Relaxed point defects in TiGeO4 (I-4m2)

Each is one defect in a periodic cell, named by the atoms that it adds and removes. Nearby atoms may have rearranged, and its site needn't be the most stable one. Unless it was free, the lattice is the bulk crystal's, which may come from another functional.

One O vacancy (Ge12O47Ti12, charge +2), loosely relaxed in r2SCAN:
71
Lattice="0 0 9.611 -7.4036 7.4036 0 -9.2545 -1.8509 4.8055" pbc="T T T"
O -3.719 0.009 1.985
O -7.431 3.611 2.005
Ge -3.714 1.845 2.39
Ge -7.39 5.309 2.503
O -5.569 1.847 2.803
O -1.81 1.768 2.793
O -9.184 5.698 2.785
O -11.088 1.815 4.308
O -7.421 1.78 4.305
O -3.697 1.87 4.269
O -7.394 5.497 4.339
O -14.794 5.551 4.264
O -11.076 5.556 4.259
Ti -5.553 1.837 4.803
Ti -9.254 1.861 4.808
Ti -1.881 1.87 4.83
Ti -12.93 5.54 4.784
Ti -9.265 5.584 4.811
O -5.542 -0.011 5.301
O -1.855 0.023 5.31
O -12.939 3.697 5.31
O -9.257 3.708 5.29
O -5.545 3.682 5.322
O -9.268 -0.166 5.5
O -5.626 1.833 6.82
O -12.951 1.851 6.819
O -9.221 1.945 6.81
O -12.934 5.544 6.791
O -9.265 5.589 6.795
Ge -5.573 -0.02 7.184
Ge -1.897 0.031 7.191
Ge -12.942 3.708 7.196
Ge -5.555 3.688 7.214
Ge -9.252 3.787 7.21
Ge -9.266 0.248 7.309
O -7.476 -0.154 7.59
O -3.726 0.018 7.589
O 0 0 7.557
O -11.087 3.704 7.609
O -7.407 3.745 7.621
O -3.702 3.701 7.614
O -14.843 3.777 7.6
O -5.583 0.01 9.062
O -1.864 0.012 9.071
O -9.263 0.073 9.148
O -12.958 3.694 9.076
O -5.57 3.748 9.113
O -9.235 3.785 9.111
Ti -7.389 -0.033 9.616
Ti -3.723 0.009 9.588
Ti -14.77 3.682 9.635
Ti -11.098 3.714 9.609
Ti -7.4 3.688 9.613
Ti -3.7 3.7 9.61
O -7.405 1.848 10.095
O -11.119 1.874 10.128
O -3.727 1.857 10.115
O -14.809 5.533 10.115
O -11.125 5.566 10.107
O -7.393 5.725 10.309
O -11.118 0.016 11.618
O -7.386 -0.034 11.601
O -14.792 3.688 11.618
O -11.027 3.721 11.625
Ge -7.405 1.769 12.016
Ge -11.103 1.866 12.02
Ge -14.76 5.524 11.996
Ge -11.085 5.574 11.991
O -9.251 1.805 12.426
O -12.931 5.531 12.395
Ti -9.253 -1.851 14.262

One O vacancy (Ge12O47Ti12), loosely relaxed in r2SCAN:
71
Lattice="0 0 9.611 -7.4036 7.4036 0 -9.2545 -1.8509 4.8055" pbc="T T T"
Ti -3.717 3.703 0.01
O -3.717 0.004 1.994
O -7.426 3.626 2.005
O -3.728 3.703 2.016
Ge -3.728 1.848 2.401
Ge -11.053 5.561 2.398
Ge -7.391 6.317 2.518
O -5.567 1.823 2.801
O -1.862 1.786 2.795
O -9.207 5.673 2.807
O -14.777 5.554 4.233
O -11.1 1.836 4.315
O -7.422 1.758 4.288
O -3.72 1.899 4.29
O -11.076 5.477 4.288
O -7.396 5.712 4.361
Ti -9.247 1.803 4.826
Ti -5.578 1.843 4.801
Ti -1.876 1.842 4.815
Ti -12.916 5.534 4.786
Ti -9.222 5.505 4.806
Ti -5.55 5.521 4.798
O -5.532 -0.016 5.301
O -1.941 -0.014 5.291
O -12.954 3.7 5.325
O -9.176 3.651 5.333
O -5.633 3.686 5.331
O -9.271 -0.144 5.367
O -9.241 1.788 6.823
O -5.595 1.834 6.818
O -1.875 1.829 6.809
O -12.904 5.544 6.798
O -9.273 5.531 6.803
Ge -9.269 -0.058 7.241
Ge -5.563 -0.016 7.191
Ge -1.915 -0.025 7.158
Ge -12.957 3.707 7.218
Ge -9.221 3.671 7.244
Ge -5.595 3.691 7.243
O -7.402 7.376 7.495
O -7.42 -0.115 7.584
O -3.728 -0.003 7.591
O -11.078 3.657 7.615
O -3.716 3.682 7.619
O -14.828 3.816 7.611
O -7.411 3.716 7.665
O -1.868 -0.008 9.045
O -9.273 -0.038 9.128
O -5.556 0.019 9.077
O -12.946 3.644 9.094
O -9.245 3.751 9.148
O -5.567 3.756 9.146
Ti -7.393 7.39 9.381
Ti -7.402 0.008 9.601
Ti -3.721 -0.002 9.598
Ti -11.09 3.689 9.624
Ti -7.408 3.793 9.782
O -11.101 1.84 10.141
O -7.422 1.819 10.059
O -3.71 1.851 10.121
O -14.721 5.535 10.099
O -11.113 5.554 10.117
O -7.398 5.74 10.239
O -7.388 -0.025 11.595
O -14.777 3.687 11.617
O -11.047 3.699 11.631
Ge -11.109 1.839 12.03
Ge -7.42 1.828 11.98
Ge -14.724 5.533 11.959
O -9.268 1.769 12.43
O -12.903 5.539 12.396

One O vacancy (Ge12O47Ti12, charge +1, atomic moments summing to 0.7 μB), loosely relaxed in r2SCAN:
71
Lattice="0 0 9.611 -7.4036 7.4036 0 -9.2545 -1.8509 4.8055" pbc="T T T"
Ti -3.702 3.695 0.002
O -3.739 0.007 1.998
O -7.425 3.726 2.002
Ge -3.711 1.842 2.395
Ge -7.388 5.536 2.425
Ge -11.108 5.563 2.403
O -1.813 1.745 2.797
O -5.566 1.883 2.803
O -9.259 5.624 2.804
O -11.089 1.808 4.305
O -7.419 1.809 4.301
O -3.699 1.863 4.276
O -11.109 5.542 4.296
O -7.394 5.519 4.344
O -14.802 5.562 4.266
Ti -9.253 1.843 4.813
Ti -5.556 1.842 4.807
Ti -1.872 1.854 4.826
Ti -12.939 5.535 4.805
Ti -5.536 5.533 4.808
Ti -9.242 5.555 4.79
O -5.559 -0.008 5.309
O -1.866 0.007 5.305
O -12.953 3.688 5.323
O -9.251 3.688 5.303
O -5.546 3.684 5.326
O -9.262 -0.141 5.469
O -12.906 1.836 6.82
O -5.608 1.836 6.82
O -9.241 1.909 6.817
O -1.862 1.852 6.813
O -12.939 5.543 6.806
O -9.265 5.574 6.801
Ge -5.573 -0.017 7.194
Ge -1.901 0.009 7.185
Ge -12.926 3.696 7.216
Ge -5.556 3.697 7.215
Ge -9.247 3.762 7.214
Ge -9.261 0.184 7.292
O -7.457 -0.127 7.603
O -3.728 0.007 7.593
O -14.777 3.702 7.616
O -11.085 3.704 7.611
O -7.405 3.724 7.608
O -3.7 3.691 7.613
O -5.576 0.021 9.076
O -1.866 0.018 9.07
O -9.258 0.06 9.145
O -12.931 3.693 9.107
O -9.243 3.74 9.106
O -5.557 3.718 9.108
Ti -7.402 7.386 9.456
Ti -7.391 -0.008 9.639
Ti -3.721 0.001 9.599
Ti -11.095 3.707 9.625
Ti -7.402 3.721 9.617
O -3.72 1.848 10.119
O -11.108 1.855 10.131
O -7.404 1.863 10.127
O -14.799 5.548 10.116
O -11.113 5.563 10.123
O -7.401 5.634 10.094
O -7.385 -0.005 11.62
O -14.791 3.696 11.621
O -11.07 3.707 11.631
Ge -7.405 1.849 12.014
Ge -11.106 1.856 12.019
Ge -14.764 5.54 11.992
O -9.258 -1.837 12.357
O -9.251 1.832 12.424
O -12.942 5.536 12.405

One O vacancy (Ge12O47Ti12, charge +2), loosely relaxed in HSE06:
71
Lattice="0 0 9.611 -7.4036 7.4036 0 -9.2545 -1.8509 4.8055" pbc="T T T"
O -3.709 0.009 1.978
O -7.427 3.61 1.996
Ge -3.714 1.847 2.388
Ge -7.391 5.302 2.505
O -5.568 1.843 2.813
O -1.808 1.777 2.801
O -9.184 5.686 2.792
O -11.086 1.821 4.304
O -7.426 1.789 4.303
O -3.698 1.865 4.266
O -7.393 5.495 4.337
O -14.797 5.553 4.262
O -11.077 5.562 4.258
Ti -12.954 1.849 4.805
Ti -5.555 1.838 4.804
Ti -9.256 1.877 4.805
Ti -1.881 1.868 4.825
Ti -12.935 5.541 4.785
Ti -9.26 5.585 4.806
O -5.544 -0.01 5.301
O -1.854 0.022 5.311
O -12.94 3.699 5.309
O -9.259 3.713 5.292
O -5.543 3.684 5.323
O -9.266 -0.163 5.504
O -5.622 1.832 6.81
O -12.952 1.851 6.808
O -9.224 1.943 6.8
O -12.943 5.544 6.784
O -9.264 5.589 6.786
Ge -5.574 -0.019 7.183
Ge -1.901 0.031 7.19
Ge -12.942 3.706 7.194
Ge -5.553 3.687 7.212
Ge -9.253 3.788 7.21
Ge -9.266 0.251 7.311
O -7.476 -0.142 7.599
O -3.728 0.013 7.598
O -11.087 3.707 7.619
O -7.407 3.741 7.63
O -3.701 3.701 7.625
O -14.845 3.77 7.606
O -7.404 7.402 7.584
O -5.583 0.003 9.062
O -1.86 0.012 9.068
O -9.265 0.076 9.146
O -12.959 3.699 9.073
O -5.572 3.744 9.11
O -9.232 3.777 9.11
Ti -7.394 -0.035 9.613
Ti -3.718 0.008 9.589
Ti -14.771 3.681 9.631
Ti -11.097 3.712 9.611
Ti -7.398 3.673 9.612
O -7.402 1.844 10.096
O -11.122 1.872 10.128
O -3.726 1.855 10.114
O -14.811 5.533 10.118
O -11.122 5.566 10.106
O -7.393 5.728 10.314
O -11.117 0.015 11.607
O -7.389 -0.035 11.592
O -14.792 3.688 11.608
O -11.032 3.721 11.616
Ge -7.403 1.766 12.015
Ge -11.105 1.868 12.017
Ge -14.757 5.524 11.996
Ge -11.084 5.573 11.988
O -9.25 1.81 12.435
O -12.929 5.536 12.405
Ti -9.251 -1.847 14.281

One O vacancy (Ge12O47Ti12, charge +1, atomic moments summing to 0.9 μB), loosely relaxed in HSE06:
71
Lattice="0 0 9.611 -7.4036 7.4036 0 -9.2545 -1.8509 4.8055" pbc="T T T"
O -3.701 0.01 1.98
O -7.428 3.576 2.019
Ge -3.712 1.844 2.388
Ge -7.389 5.274 2.494
O -5.561 1.833 2.814
O -1.807 1.785 2.798
O -9.174 5.684 2.784
O -11.063 5.563 4.249
O -11.094 1.84 4.3
O -7.416 1.799 4.303
O -3.693 1.867 4.267
O -7.391 5.491 4.331
O -14.725 5.558 4.26
Ti -5.554 1.837 4.803
Ti -12.953 1.851 4.805
Ti -9.255 1.853 4.813
Ti -1.877 1.861 4.829
Ti -12.939 5.542 4.779
Ti -9.261 5.583 4.808
O -5.53 0 5.302
O -1.848 0.023 5.311
O -12.93 3.692 5.314
O -9.255 3.718 5.295
O -5.54 3.684 5.32
O -9.275 -0.048 5.492
O -5.638 1.839 6.81
O -12.951 1.852 6.816
O -9.222 1.979 6.824
O -12.951 5.544 6.787
O -9.28 5.592 6.785
Ge -5.572 -0.019 7.18
Ge -1.879 0.035 7.207
Ge -12.945 3.711 7.194
Ge -5.556 3.689 7.211
Ge -9.253 3.803 7.212
Ge -9.267 0.281 7.298
O -7.484 -0.137 7.59
O -3.74 0.025 7.58
O -11.094 3.717 7.62
O -3.701 3.701 7.618
O -14.846 3.762 7.605
O -7.405 3.765 7.634
O -7.403 7.401 7.563
O -5.597 0.002 9.054
O -1.932 0.021 9.067
O -9.267 0.08 9.138
O -12.963 3.7 9.075
O -5.564 3.725 9.105
O -9.24 3.767 9.109
Ti -7.402 7.398 9.499
Ti -7.394 -0.033 9.613
Ti -3.717 0.011 9.584
Ti -14.775 3.689 9.635
Ti -11.097 3.714 9.61
Ti -7.397 3.694 9.618
O -7.403 1.84 10.099
O -11.126 1.873 10.125
O -3.739 1.865 10.119
O -14.817 5.533 10.117
O -11.133 5.558 10.107
O -7.382 5.609 10.302
O -11.124 0.022 11.603
O -7.375 -0.036 11.589
O -14.782 3.683 11.604
O -11.015 3.716 11.616
Ge -7.403 1.753 12.018
Ge -11.102 1.868 12.017
Ge -14.778 5.522 12.014
Ge -11.085 5.575 11.986
O -9.251 1.788 12.439
O -12.916 5.527 12.385

One O vacancy (Ge12O47Ti12), loosely relaxed in HSE06:
71
Lattice="0 0 9.611 -7.4036 7.4036 0 -9.2545 -1.8509 4.8055" pbc="T T T"
Ti -3.718 3.701 0.013
O -3.714 0.004 1.986
O -7.424 3.621 1.985
O -3.728 3.703 2.01
Ge -3.728 1.848 2.401
Ge -11.05 5.561 2.397
Ge -7.392 6.346 2.514
O -5.567 1.821 2.81
O -1.861 1.789 2.806
O -9.207 5.676 2.815
O -14.779 5.554 4.23
O -11.101 1.836 4.316
O -7.424 1.767 4.286
O -3.718 1.894 4.288
O -11.08 5.486 4.289
O -7.397 5.702 4.352
Ti -9.25 1.806 4.828
Ti -5.577 1.844 4.799
Ti -1.875 1.841 4.819
Ti -12.918 5.534 4.791
Ti -9.221 5.507 4.8
Ti -5.551 5.523 4.795
O -5.537 -0.014 5.3
O -1.934 -0.013 5.296
O -12.955 3.7 5.326
O -9.185 3.653 5.331
O -5.626 3.687 5.328
O -9.268 -0.145 5.372
O -9.243 1.786 6.815
O -5.593 1.834 6.805
O -1.874 1.829 6.803
O -12.91 5.545 6.792
O -9.271 5.532 6.79
Ge -9.27 -0.056 7.244
Ge -5.563 -0.014 7.188
Ge -1.917 -0.025 7.161
Ge -12.958 3.708 7.219
Ge -9.221 3.674 7.242
Ge -5.596 3.69 7.24
O -7.401 7.375 7.517
O -7.421 -0.11 7.592
O -3.73 -0.005 7.599
O -11.078 3.659 7.626
O -3.717 3.683 7.63
O -14.83 3.82 7.621
O -7.411 3.709 7.665
O -1.868 -0.006 9.043
O -9.274 -0.03 9.127
O -5.553 0.012 9.074
O -12.944 3.65 9.094
O -9.245 3.745 9.147
O -5.566 3.753 9.142
Ti -7.395 7.388 9.391
Ti -7.402 0 9.6
Ti -3.718 -0.003 9.599
Ti -11.089 3.69 9.627
Ti -7.405 3.777 9.782
O -11.102 1.841 10.145
O -7.419 1.803 10.056
O -3.712 1.85 10.122
O -14.726 5.533 10.103
O -11.111 5.555 10.119
O -7.399 5.739 10.234
O -7.39 -0.025 11.59
O -14.777 3.687 11.608
O -11.048 3.698 11.625
Ge -11.11 1.839 12.033
Ge -7.419 1.828 11.975
Ge -14.721 5.532 11.959
O -9.268 1.772 12.441
O -12.9 5.542 12.407
